Relaxed surfaces of Ag6SbF12 (R-3)

Miller indices refer to the conventional cell with roughly a = 10.2 Å, c = 10.0 Å. A slab's termination, or an adsorbate's site, needn't be the most stable one. Unless it was free, the lattice is the bulk crystal's, which may come from another functional.

A (0001) slab (24 Ag, 48 F and 4 Sb atoms, net moment 3.7 μB), relaxed in r2SCAN:
76
Lattice="10.2103 0 0 5.1052 8.8424 0 0 0 26.5718" pbc="T T F"
F 1.496 0.479 7.22
F 9.047 1.056 7.22
F 4.772 7.307 7.22
F 11.432 4.1 7.847
F 8.046 5.735 7.847
F 11.154 7.85 7.847
Ag 9.317 3.785 8.146
Ag 12.484 6.176 8.146
Ag 8.83 7.723 8.146
Sb 0 0 8.275
Ag 6.522 1.035 8.506
Ag 2.741 2.677 8.506
Ag 6.053 5.13 8.506
F 4.09 0.976 8.753
F 7.32 3.054 8.753
F 3.905 4.813 8.753
F 10.518 1.52 9.389
F 6.267 7.816 9.389
F 13.846 8.349 9.389
F 9.952 4.362 10.647
F 11.667 6.438 10.647
F 9.012 6.885 10.647
F 6.354 1.024 10.953
F 2.815 2.828 10.953
F 6.146 4.991 10.953
Ag 4.163 0.825 11.246
Ag 7.414 3.193 11.246
Ag 3.738 4.825 11.246
Sb 10.21 5.895 11.744
Ag 11.138 2.14 11.916
Ag 6.495 6.969 11.916
Ag 12.998 8.575 11.916
F 2.277 0.139 12.224
F 8.952 1.902 12.224
F 4.087 6.801 12.224
F 11.414 4.9 12.822
F 8.746 5.35 12.822
F 10.471 7.435 12.822
F 4.845 1.407 13.75
F 6.569 3.492 13.75
F 3.901 3.943 13.75
F 11.229 2.041 14.348
F 6.363 6.94 14.348
F 13.039 8.704 14.348
Ag 2.317 0.267 14.656
Ag 8.82 1.873 14.656
Ag 4.178 6.702 14.656
Sb 5.105 2.947 14.827
Ag 11.577 4.018 15.325
Ag 7.901 5.65 15.325
Ag 11.152 8.017 15.325
F 9.169 3.852 15.619
F 12.5 6.015 15.619
F 8.961 7.818 15.619
F 6.304 1.957 15.925
F 3.648 2.405 15.925
F 5.363 4.481 15.925
F 1.47 0.493 17.183
F 9.048 1.026 17.183
F 4.797 7.323 17.183
F 11.41 4.03 17.819
F 7.995 5.789 17.819
F 11.226 7.867 17.819
Ag 9.263 3.712 18.065
Ag 12.574 6.166 18.065
Ag 8.794 7.807 18.065
Sb 0 0 18.297
Ag 6.486 1.119 18.426
Ag 2.831 2.666 18.426
Ag 5.998 5.057 18.426
F 4.162 0.993 18.725
F 7.27 3.108 18.725
F 3.884 4.742 18.725
F 10.544 1.535 19.352
F 6.268 7.786 19.352
F 13.819 8.364 19.352

A (21-31) slab (24 Ag, 48 F and 4 Sb atoms, net moment 3.7 μB), relaxed in r2SCAN:
76
Lattice="6.7698 0 0 2.7897 14.0067 0 0 0 27.5118" pbc="T T F"
F 6.62 4.33 7.299
F 5.563 9.602 8.213
F 4.616 13.515 8.2
F 1.958 7.78 8.429
F 6.27 1.9 8.54
Ag 6.623 7.781 8.881
Ag 5.957 11.625 8.861
F 1.754 3.364 8.961
Sb 6.645 3.676 9.051
Ag 3.388 9.348 9.123
Ag 2.664 13.28 9.127
Ag 2.982 5.854 9.167
F 4.797 4.087 9.261
Ag 2.687 0.812 9.64
F 7.082 5.447 9.685
F 7.341 13.161 9.651
F 4.724 7.367 9.836
F 3.821 11.345 10.039
F 7.731 10.123 10.298
F 6.687 3.13 10.884
F 3.657 1.876 11.202
F 2.985 5.59 11.482
F 2.884 13.925 11.532
F 7.367 7.803 11.588
F 2.818 9.263 12.038
Ag 7.508 13.857 12.041
Ag 4.555 7.303 12.071
Sb 7.721 9.597 12.122
Ag 4.291 3.732 12.151
F 5.85 9.921 12.212
Ag 4.089 11.902 12.183
Ag 1.444 1.454 12.335
Ag 7.792 5.258 12.327
F 8.064 11.381 12.683
F 5.683 5.256 12.869
F 5.593 13.588 13.091
F 2.167 3.314 13.287
F 5.83 2.112 13.565
F 7.71 9.053 13.946
F 4.603 7.851 14.224
F 3.967 11.583 14.42
F 7.857 5.908 14.643
F 8.266 13.79 14.829
Ag 5.747 5.907 15.185
Ag 5.325 9.71 15.177
F 0.92 1.244 15.3
Ag 5.471 13.269 15.328
Sb 5.819 1.568 15.39
Ag 2.215 3.862 15.44
Ag 2.479 7.433 15.361
F 3.952 1.902 15.474
Ag 8.821 11.314 15.471
F 6.173 3.362 15.924
F 3.785 5.574 16.029
F 6.676 11.246 15.98
F 3.112 9.289 16.309
F 6.853 8.035 16.627
F 5.808 1.041 17.214
F 5.738 13.826 17.473
F 2.046 3.797 17.676
F 6.458 5.717 17.827
Ag 4.083 10.352 17.872
F 8.989 12.01 17.861
Ag 3.788 5.311 18.345
F 1.973 7.078 18.251
Ag 3.382 1.816 18.388
Ag 6.895 11.891 18.385
Sb 6.894 7.489 18.461
Ag 6.916 3.383 18.631
F 5.016 7.8 18.551
Ag 3.603 13.546 18.65
F 7.269 9.265 18.972
F 4.812 3.385 19.083
F 1.206 1.563 19.299
F 4.944 11.656 19.312
F 6.92 6.835 20.213

A (01-12) slab (18 Ag, 36 F and 3 Sb atoms, net moment 2.7 μB), relaxed in r2SCAN:
57
Lattice="6.7698 0 0 0 10.2103 0 0 0 28.0821" pbc="T T F"
F 4.065 3.943 7.302
Ag 3.934 5.948 7.866
F 1.166 6.272 8.37
Ag 3.314 2.462 8.594
F 0.755 3.609 8.663
F 3.794 7.868 8.75
Ag 1.952 8.794 9.392
F 2.09 1.003 9.619
F 5.722 5.377 9.642
Sb 0.824 5.105 9.82
F 6.661 9.308 9.754
Ag 6.656 1.412 10.009
F 2.691 4.84 10.074
F 4.723 2.3 10.575
Ag 5.212 7.993 10.716
F 0.889 6.598 11.002
F 0.491 3.943 11.294
F 3.154 8.986 11.523
Ag 4.532 4.195 11.836
Ag 3.143 0.962 11.869
F 4.513 6.429 12.142
F 0.37 1.198 12.611
F 6.7 8.752 12.823
Ag 2.469 7.44 12.955
F 2.981 2.824 13.074
F 4.906 0.292 13.814
Ag 1.082 3.701 13.83
Sb 0 0 14.041
F 5.658 4.084 13.99
F 1.112 6.126 14.092
Ag 5.688 6.51 14.252
F 1.863 9.919 14.268
F 3.788 7.387 15.008
Ag 4.301 2.77 15.127
F 0.07 1.459 15.259
F 6.4 9.012 15.471
F 2.256 3.781 15.94
Ag 2.238 6.015 16.246
Ag 3.627 9.249 16.213
F 3.615 1.225 16.559
F 6.279 6.268 16.789
F 5.881 3.613 17.08
Ag 1.557 2.218 17.366
F 2.047 7.91 17.507
F 4.079 5.37 18.008
Ag 0.114 8.798 18.073
F 0.109 0.903 18.328
Sb 5.946 5.105 18.262
F 1.048 4.834 18.44
F 4.68 9.208 18.463
Ag 4.818 1.416 18.69
F 2.976 2.342 19.332
F 6.015 6.602 19.419
Ag 3.456 7.748 19.489
F 5.604 3.939 19.712
Ag 2.836 4.262 20.216
F 2.704 6.267 20.78

A (10-11) slab (12 Ag, 24 F and 2 Sb atoms, net moment 1.8 μB), relaxed in r2SCAN with the first 17 atoms held:
38
Lattice="6.7698 0 0 -0.9299 6.7056 0 0 0 28.505" pbc="T T F"
F 2.24 4.128 11.731
Ag 4.304 2.833 11.801
F 4.895 0.066 12.496
Sb 0 0 12.811
F 0.06 1.901 12.795
F 5.779 4.805 12.826
F 0.945 6.64 13.125
Ag 1.536 3.872 13.82
F 3.6 2.578 13.89
F 6.447 0.016 14.685
Ag 3.625 0.67 14.999
Ag 4.745 4.064 15.447
F 2.851 5.196 15.389
F 0.155 3.656 15.528
F 4.755 1.982 16.714
Ag 0.165 1.574 16.794
F 2.059 0.442 16.852
F 4.294 3.618 7.11
Ag 2.517 4.188 8.071
Ag 4.338 1.785 8.252
F 3.61 6.399 8.722
F 0.753 4.875 8.971
Ag 5.263 4.977 9.04
F 5.682 2.915 10.048
Ag 1.093 2.642 10.126
F 2.946 1.511 10.3
Ag 2.179 6.037 10.646
F -0.616 6.688 10.938
Ag 1.328 5.045 17.272
F 5.136 5.739 17.368
F 1.692 3.081 17.891
Ag 3.364 1.76 18.518
F 3.026 6.048 18.983
F 6.041 0.916 19.222
F 4.592 3.866 19.175
Sb 4.9 5.732 19.281
F 0.01 5.488 19.385
F 4.682 5.742 21.127
